Relaxed structures: P2/c InTaO4(110) on I-42d CuAlS2(110)

2 cells of InTaO4(110) on 2 of CuAlS2(110), with [1-10] along [1-10]; the film is strained by +1.4% and −1.2% in the plane and +0.0% along its normal. The learned potential PET-MAD placed the film on the substrate, for up to three pairs of terminations. DFT then relaxed up to 6 Å on each side of the interface, with the rest of the substrate held and the rest of the film rigid, and the same atoms of each slab alone.

The interface (20 Al, 20 Cu, 20 In, 80 O, 40 S and 20 Ta atoms), relaxed in r2SCAN+rVV10:
200
Lattice="4.3384 6.0726 0 -8.5 6.0726 0 0 0 50.4" pbc="T T F"
S -7.418 5.329 6.797
S -0.998 5.329 6.797
S -3.199 2.352 7.17
S -5.279 8.424 7.17
Al -1.331 3.421 7.719
Cu -5.635 6.247 7.708
Cu 0.784 6.247 7.708
Al -3.411 9.493 7.719
Cu -1.886 5.835 8.818
Cu -3.966 11.908 8.818
S 0.036 2.184 8.979
Al 2.129 3.019 9
S -2.045 8.257 8.979
Al 0.048 9.092 9
S -4.165 5.283 9.07
S 2.254 5.283 9.07
Cu -1.04 3.022 10.825
Cu -3.121 9.095 10.825
S -7.402 5.323 10.894
S -0.983 5.323 10.894
Al -5.267 6.083 10.866
Al 1.153 6.083 10.866
S -5.289 8.342 10.865
S 1.13 8.342 10.865
Al 0 0 12.738
Cu -4.25 3.036 12.738
Cu 2.169 3.036 12.738
S -4.214 5.333 12.713
S 2.205 5.333 12.713
Al -2.081 6.073 12.738
S 0.008 2.257 12.762
S -2.073 8.33 12.762
S -3.173 2.297 14.628
Al -1.04 3.036 14.603
S -1.033 5.293 14.579
Cu -5.29 6.073 14.603
Cu 1.129 6.073 14.603
S -5.254 8.37 14.628
Al -3.121 9.109 14.603
S -3.114 11.366 14.579
S 0.036 2.297 16.445
S -2.045 8.37 16.445
Cu 0 0 16.469
Al -4.25 3.036 16.469
Al 2.169 3.036 16.469
S -4.242 5.293 16.494
S 2.177 5.293 16.494
Cu -2.081 6.073 16.469
Cu -1.04 3.036 18.335
Al -5.29 6.073 18.335
Al 1.129 6.073 18.335
S -5.283 8.33 18.311
S 1.136 8.33 18.311
Cu -3.121 9.109 18.335
S -7.423 5.333 18.36
S -1.004 5.333 18.36
Al -0.016 0.019 20.168
S 0.022 2.266 20.21
S -4.208 5.32 20.16
S 2.226 5.285 20.152
Al -2.079 6.082 20.198
S -2.089 8.344 20.247
Cu -6.279 9.034 20.283
Cu 0.127 9.067 20.269
Cu -5.299 6.358 21.879
Al -1.224 2.987 21.959
S -7.367 5.322 21.982
S -0.937 5.254 21.975
Cu 1.242 6.109 22.026
Al -3.205 9.125 22.045
S 1.056 8.351 22.207
S -5.352 8.578 22.326
Cu 4.06 6.128 23.452
Cu -2.18 6.24 23.543
S -4.242 5.454 23.698
S -0.001 2.24 23.814
S -1.946 8.414 23.897
S 2.157 5.267 24.023
Al 2.047 3.027 24.605
Al -4.355 3.425 24.874
O -2.596 3.147 25.023
O -0.805 5.358 25.361
O -5.101 8.198 25.373
Ta -0.963 3.604 25.784
In 0.981 6.411 25.828
In -3.124 9.389 25.837
O -5.519 4.428 25.923
Ta -4.929 6.297 25.922
O 1.004 3.197 26.184
O -0.038 8.168 26.363
O -4.082 11.115 26.434
O -3.261 6.272 26.57
O -6.015 6.646 27.488
O -1.618 3.653 27.555
O 1.889 5.719 27.625
O -2.412 8.681 27.696
In 1.615 2.429 28.085
Ta 3.802 5.462 28.119
Ta -0.502 8.511 28.229
O -0.213 1.264 28.264
In -2.573 5.453 28.334
O -0.71 6.414 28.403
O -5.028 9.441 28.408
O -4.406 4.254 28.473
O 1.1 7.851 29.212
O -3.185 10.877 29.249
O 0.501 3.897 29.262
O -3.821 6.924 29.351
In -1.331 2.654 29.486
In -5.657 5.746 29.483
Ta 0.833 5.739 29.491
Ta -3.498 8.78 29.47
O 2.72 5.597 29.999
O -1.564 8.582 30.003
O -2.207 4.509 30.211
O -6.564 7.592 30.158
O 0.111 6.082 31.205
O -4.139 9.118 31.205
O -0.613 2.023 31.365
O -4.863 5.06 31.365
Ta 1.29 1.85 31.898
Ta -2.96 4.886 31.898
In 3.459 4.898 31.879
In -0.791 7.934 31.879
O -3.258 2.801 32.129
O 1.639 3.701 32.097
O -7.508 5.837 32.129
O -2.611 6.737 32.097
O -1.406 4.215 32.956
O 2.288 6.351 32.988
O -5.656 7.251 32.956
O -1.962 9.387 32.988
Ta -1.704 2.13 33.187
Ta -5.954 5.166 33.187
In 0.465 5.155 33.204
In -3.785 8.191 33.204
O 0.197 1.957 33.72
O -4.053 4.994 33.72
O -0.438 7.008 33.879
O -4.688 10.044 33.879
O -2.387 2.47 34.916
O -6.637 5.506 34.916
O 1.227 4.484 35.076
O -3.023 7.521 35.076
In -3.289 4.323 35.59
Ta -1.12 7.347 35.609
In -7.539 7.359 35.59
Ta -5.37 10.383 35.609
O -1.418 5.262 35.84
O 3.479 6.162 35.808
O -5.668 8.298 35.84
O -0.771 9.198 35.808
O -0.21 2.739 36.699
O -4.46 5.775 36.699
O 0.434 6.676 36.667
O -3.816 9.712 36.667
In -2.033 1.543 36.915
In -6.283 4.579 36.915
Ta 0.136 4.591 36.898
Ta -4.114 7.627 36.898
O 2.038 4.418 37.431
O -2.212 7.455 37.431
O -2.936 3.396 37.59
O -7.186 6.433 37.59
O -0.568 4.955 38.611
O -4.818 7.992 38.611
O 3.084 6.941 38.776
O -1.166 9.977 38.776
Ta -3.623 3.713 39.317
Ta -7.873 6.749 39.317
In -1.468 6.793 39.294
In -5.718 9.829 39.294
O 0.949 2.531 39.515
O -3.301 5.568 39.515
O 0.408 7.695 39.573
O -3.842 10.731 39.573
O -2.057 3.043 40.349
O -6.307 6.079 40.349
O 1.62 5.195 40.368
O -2.63 8.231 40.368
In -0.226 4.029 40.555
Ta 1.996 7.038 40.617
In -4.476 7.065 40.555
Ta -2.254 10.075 40.617
O -0.442 0.709 41.18
O -4.692 3.745 41.18
O -1.258 5.782 41.286
O -5.508 8.819 41.286
O 1.465 7.354 42.346
O -2.785 10.39 42.346
O 0.479 3.721 42.473
O -3.771 6.757 42.473
Ta 2.098 3.035 42.898
Ta -2.152 6.072 42.898
In 0.295 8.916 42.976
In -3.955 11.952 42.976
O -2.726 4.382 43.576
O 3.114 4.459 43.645
O -6.976 7.419 43.576
O -1.136 7.495 43.645

The strained slab of P2/c InTaO4(110) alone (20 In, 80 O and 20 Ta atoms), relaxed in r2SCAN+rVV10:
120
Lattice="4.3384 6.0726 0 -8.5 6.0726 0 0 0 32" pbc="T T F"
O -1.691 1.994 6.74
O -5.947 5.027 6.742
O -0.097 5.112 6.818
O -4.365 8.151 6.819
In 1.227 6.641 7.403
In -3.03 9.673 7.403
Ta -0.677 3.42 7.488
Ta -4.939 6.456 7.49
O 0.94 2.733 7.915
O -3.319 5.774 7.915
O 0.056 8.202 8.043
O -4.197 11.237 8.044
O -1.563 3.705 9.103
O -5.819 6.737 9.108
O 1.871 5.738 9.217
O -2.38 8.774 9.216
In 1.649 2.425 9.837
In -2.602 5.461 9.834
Ta 3.775 5.484 9.774
Ta -0.475 8.52 9.774
O -0.189 1.256 10.022
O -4.439 4.292 10.022
O -0.764 6.443 10.043
O -5.014 9.479 10.043
O 1.108 7.868 10.826
O -3.142 10.904 10.827
O 0.483 3.922 10.888
O -3.768 6.958 10.888
In -1.349 2.7 11.1
In -5.599 5.735 11.101
Ta 0.802 5.779 11.079
Ta -3.448 8.815 11.079
O 2.685 5.59 11.617
O -1.565 8.626 11.617
O -2.253 4.539 11.786
O -6.503 7.574 11.787
O 0.116 6.093 12.809
O -4.134 9.129 12.809
O -0.608 2.035 12.969
O -4.858 5.071 12.969
Ta 1.295 1.861 13.502
Ta -2.955 4.897 13.502
In 3.464 4.909 13.483
In -0.786 7.946 13.483
O -3.253 2.812 13.733
O 1.644 3.713 13.701
O -7.503 5.848 13.733
O -2.606 6.749 13.701
O -1.401 4.226 14.56
O 2.293 6.362 14.592
O -5.651 7.262 14.56
O -1.957 9.398 14.592
Ta -1.699 2.141 14.79
Ta -5.949 5.177 14.79
In 0.47 5.166 14.808
In -3.78 8.202 14.808
O 0.203 1.969 15.324
O -4.047 5.005 15.324
O -0.433 7.019 15.483
O -4.683 10.056 15.483
O -2.382 2.481 16.52
O -6.632 5.518 16.52
O 1.232 4.496 16.68
O -3.018 7.532 16.68
In -3.284 4.334 17.194
In -7.534 7.37 17.194
Ta -1.114 7.358 17.213
Ta -5.364 10.395 17.213
O -1.413 5.273 17.444
O 3.484 6.174 17.412
O -5.663 8.309 17.444
O -0.766 9.21 17.412
O -0.205 2.75 18.303
O -4.455 5.787 18.303
O 0.439 6.687 18.271
O -3.811 9.723 18.271
In -2.028 1.554 18.519
In -6.278 4.591 18.519
Ta 0.141 4.602 18.502
Ta -4.109 7.638 18.502
O 2.043 4.43 19.035
O -2.207 7.466 19.035
O -2.931 3.408 19.194
O -7.181 6.444 19.194
O -0.563 4.967 20.215
O -4.813 8.003 20.215
O 3.089 6.952 20.38
O -1.161 9.989 20.38
Ta -3.618 3.724 20.921
Ta -7.868 6.761 20.921
In -1.463 6.804 20.898
In -5.713 9.841 20.898
O 0.954 2.543 21.119
O -3.296 5.579 21.119
O 0.413 7.706 21.177
O -3.837 10.742 21.177
O -2.052 3.054 21.953
O 1.625 5.206 21.972
O -6.302 6.091 21.953
O -2.625 8.242 21.972
In -0.221 4.04 22.159
Ta 2.002 7.05 22.221
In -4.471 7.077 22.159
Ta -2.249 10.086 22.221
O -0.436 0.72 22.784
O -4.686 3.757 22.784
O -1.253 5.794 22.89
O -5.503 8.83 22.89
O 1.47 7.365 23.95
O -2.78 10.402 23.95
O 0.484 3.732 24.077
O -3.766 6.769 24.077
Ta 2.103 3.047 24.502
Ta -2.147 6.083 24.502
In 0.3 8.927 24.579
In -3.95 11.964 24.579
O -2.721 4.394 25.18
O 3.119 4.47 25.249
O -6.971 7.43 25.18
O -1.131 7.506 25.249
